Relaxed structures: P63/mmc Ta4AlC3(0001) on P6322 BaAl2O4(0001)

3 cells of Ta4AlC3(0001) on 1 of BaAl2O4(0001), with [01-10] along [11-20]; the film is strained by −4.0% and −4.0% in the plane and +3.6% along its normal. The learned potential PET-MAD placed the film on the substrate, for up to three pairs of terminations. DFT then relaxed up to 6 Å on each side of the interface, with the rest of the substrate held and the rest of the film rigid, and the same atoms of each slab alone.

The interface (13 Al, 5 Ba, 9 C, 20 O and 12 Ta atoms), relaxed in r2SCAN+rVV10:
59
Lattice="5.1834 0 0 -2.5917 4.489 0 0 0 46.08" pbc="T T F"
O 2.599 1.495 6.794
Ba 2.587 4.488 7.053
Al 2.592 1.497 8.523
O 3.359 0.008 9.109
O 0.914 1.577 9.1
O 3.496 2.91 9.105
Al -0.001 2.993 9.583
Ba -0.001 0.001 11.323
O 0 2.989 11.324
Al 0 2.993 13.064
O 1.823 0 13.542
O -0.911 1.579 13.542
O 1.68 2.91 13.542
Al 2.592 1.496 14.019
Ba 0 0 15.758
O 2.592 1.496 15.758
Al 2.592 1.496 17.498
O 3.361 0 17.975
O 0.911 1.579 17.975
O -1.68 2.91 17.975
Al 0 2.993 18.453
Ba 0 0 20.192
O 0 2.993 20.192
Al 0 2.993 21.931
O 1.823 0 22.408
O -0.911 1.579 22.408
O 1.68 2.91 22.408
Al 2.591 1.496 22.9
O 2.59 1.497 24.643
Ba 2.591 4.487 24.592
Al 2.59 1.493 26.408
O 0.871 1.528 26.757
O -1.704 2.963 26.76
O 0.828 4.476 26.753
Al -0.001 2.99 27.112
Ta 3.461 0.01 29.175
Ta 0.871 1.476 29.172
Ta 3.436 2.988 29.172
C -0.861 1.51 30.406
C 1.704 2.982 30.408
C -0.853 4.467 30.408
Ta 2.59 1.495 31.712
Ta -0.001 2.99 31.719
Ta 2.591 4.487 31.706
C 0.861 1.487 33.09
C 3.45 2.988 33.09
C 0.864 4.485 33.091
Ta 4.316 1.488 34.449
Ta 1.724 2.984 34.449
Ta -0.868 4.481 34.449
C 2.587 1.49 35.776
C -0.004 2.986 35.776
C 2.587 4.482 35.776
Ta 0.858 1.492 37.05
Ta 3.45 2.988 37.05
Ta 0.859 4.484 37.05
Al 4.321 1.483 39.29
Al 1.729 2.98 39.29
Al -0.863 4.476 39.29

The strained slab of P63/mmc Ta4AlC3(0001) alone (3 Al, 9 C and 12 Ta atoms), relaxed in r2SCAN+rVV10:
24
Lattice="5.1834 0 0 -2.5917 4.489 0 0 0 24" pbc="T T F"
Ta 3.453 0.002 6.977
Ta 0.861 1.498 6.977
Ta 3.453 2.994 6.977
C 4.314 1.492 8.18
C 1.722 2.988 8.18
C -0.87 4.484 8.18
Ta 2.584 1.489 9.51
Ta -0.008 2.985 9.51
Ta 2.584 4.481 9.51
C 0.857 1.49 10.883
C 3.449 2.986 10.883
C 0.857 4.483 10.883
Ta 4.313 1.489 12.232
Ta 1.721 2.985 12.232
Ta -0.871 4.481 12.232
C 2.584 1.491 13.56
C -0.007 2.987 13.56
C 2.584 4.483 13.56
Ta 0.856 1.492 14.834
Ta 3.447 2.989 14.834
Ta 0.856 4.485 14.834
Al 4.318 1.484 17.073
Al 1.726 2.98 17.073
Al -0.865 4.477 17.073

The interface (13 Al, 5 Ba, 9 C, 20 O and 12 Ta atoms), relaxed in r2SCAN+rVV10:
59
Lattice="5.1834 0 0 -2.5917 4.489 0 0 0 46.08" pbc="T T F"
O 2.599 1.495 6.818
Ba 2.587 4.488 7.077
Al 2.592 1.497 8.548
O 3.359 0.008 9.133
O 0.914 1.577 9.124
O 3.496 2.91 9.13
Al -0.001 2.993 9.607
Ba -0.001 0.001 11.347
O 0 2.989 11.348
Al 0 2.993 13.089
O 1.823 0 13.566
O -0.911 1.579 13.566
O 1.68 2.91 13.566
Al 2.592 1.496 14.044
Ba 0 0 15.783
O 2.592 1.496 15.783
Al 2.592 1.496 17.522
O 3.361 0 18
O 0.911 1.579 18
O -1.68 2.91 18
Al 0 2.993 18.477
Ba 0 0 20.216
O 0 2.993 20.216
Al 0 2.993 21.955
O 1.823 0 22.433
O -0.911 1.579 22.433
O 1.68 2.91 22.433
Al 2.592 1.495 22.942
Ba 0.109 0.098 24.52
O 2.44 1.373 24.698
O -0.772 2.749 25.712
Al 3.065 1.732 26.303
O 3.733 0.276 27.101
Al 0.21 3.206 27.078
O 1.61 2.084 27.266
Al 4.104 0.411 29.059
Al 1.532 1.849 29.132
Al -1.121 3.301 29.178
Ta 0.656 0.353 31.303
Ta 3.249 1.843 31.324
Ta 0.662 3.349 31.328
C 2.377 0.351 32.579
C -0.205 1.85 32.579
C 2.393 3.345 32.578
Ta 4.115 0.35 33.889
Ta 1.519 1.849 33.887
Ta -1.071 3.345 33.893
C 0.657 0.351 35.24
C 3.249 1.848 35.24
C 0.657 3.344 35.24
Ta 2.387 0.353 36.606
Ta -0.205 1.849 36.606
Ta 2.387 3.345 36.606
C 4.111 0.354 37.925
C 1.519 1.851 37.925
C -1.072 3.347 37.925
Ta 0.654 0.357 39.191
Ta 3.245 1.853 39.191
Ta 0.654 3.35 39.191

The strained slab of P63/mmc Ta4AlC3(0001) alone (3 Al, 9 C and 12 Ta atoms), relaxed in r2SCAN+rVV10:
24
Lattice="5.1834 0 0 -2.5917 4.489 0 0 0 24" pbc="T T F"
Al 4.109 0.354 6.888
Al 1.517 1.851 6.888
Al -1.074 3.347 6.888
Ta 0.656 0.36 9.195
Ta 3.248 1.857 9.195
Ta 0.656 3.353 9.195
C 2.382 0.357 10.445
C -0.21 1.853 10.445
C 2.382 3.35 10.445
Ta 4.106 0.35 11.764
Ta 1.514 1.846 11.764
Ta -1.078 3.342 11.764
C 0.652 0.353 13.121
C 3.244 1.849 13.121
C 0.652 3.345 13.121
Ta 2.381 0.354 14.487
Ta -0.21 1.851 14.487
Ta 2.381 3.347 14.487
C 4.106 0.356 15.806
C 1.514 1.852 15.806
C -1.078 3.349 15.806
Ta 0.649 0.358 17.072
Ta 3.24 1.855 17.072
Ta 0.648 3.351 17.072

The interface (13 Al, 5 Ba, 9 C, 20 O and 12 Ta atoms), relaxed in r2SCAN+rVV10:
59
Lattice="5.1834 0 0 -2.5917 4.489 0 0 0 46.08" pbc="T T F"
Al 2.585 1.495 6.646
O 3.333 0.004 6.864
O 0.919 1.592 6.856
O 3.5 2.888 6.876
Al -0.005 2.991 7.296
O 0.004 2.99 9.046
Ba 2.587 4.488 9.03
Al 0 2.993 10.784
O 1.823 0 11.262
O -0.911 1.579 11.262
O 1.68 2.91 11.262
Al 2.592 1.496 11.739
Ba 0 0 13.479
O 2.592 1.496 13.479
Al 2.592 1.496 15.218
O 3.361 0 15.695
O 0.911 1.579 15.695
O -1.68 2.91 15.695
Al 0 2.993 16.173
Ba 0 0 17.912
O 0 2.993 17.912
Al 0 2.993 19.651
O 1.823 0 20.128
O -0.911 1.579 20.128
O 1.68 2.91 20.128
Al 2.592 1.496 20.606
O 2.593 1.498 22.346
Ba 2.59 4.485 22.343
Al 2.589 1.488 24.089
O 0.912 1.606 24.564
O -1.653 2.876 24.575
O 0.73 4.462 24.56
Al -0.001 2.983 25.171
Ba 2.586 4.479 26.514
O 0.01 2.989 26.93
Ta 0.016 2.973 29.101
Ta 2.607 1.477 29.36
Ta -2.575 4.469 29.406
C 0.875 1.501 30.529
C -1.687 2.959 30.526
C 0.856 4.445 30.532
Ta -0.84 1.488 31.854
Ta 1.726 2.971 31.853
Ta -0.842 4.447 31.852
C 2.605 1.47 33.221
C 0.014 2.966 33.235
C 2.606 4.463 33.223
Ta 0.876 1.467 34.578
Ta 3.468 2.963 34.578
Ta 0.876 4.46 34.578
C 4.331 1.469 35.906
C 1.74 2.965 35.906
C -0.852 4.462 35.906
Ta 2.603 1.47 37.179
Ta 0.011 2.967 37.179
Ta 2.603 4.463 37.179
Al 0.882 1.462 39.419
Al 3.473 2.959 39.419
Al 0.882 4.455 39.419
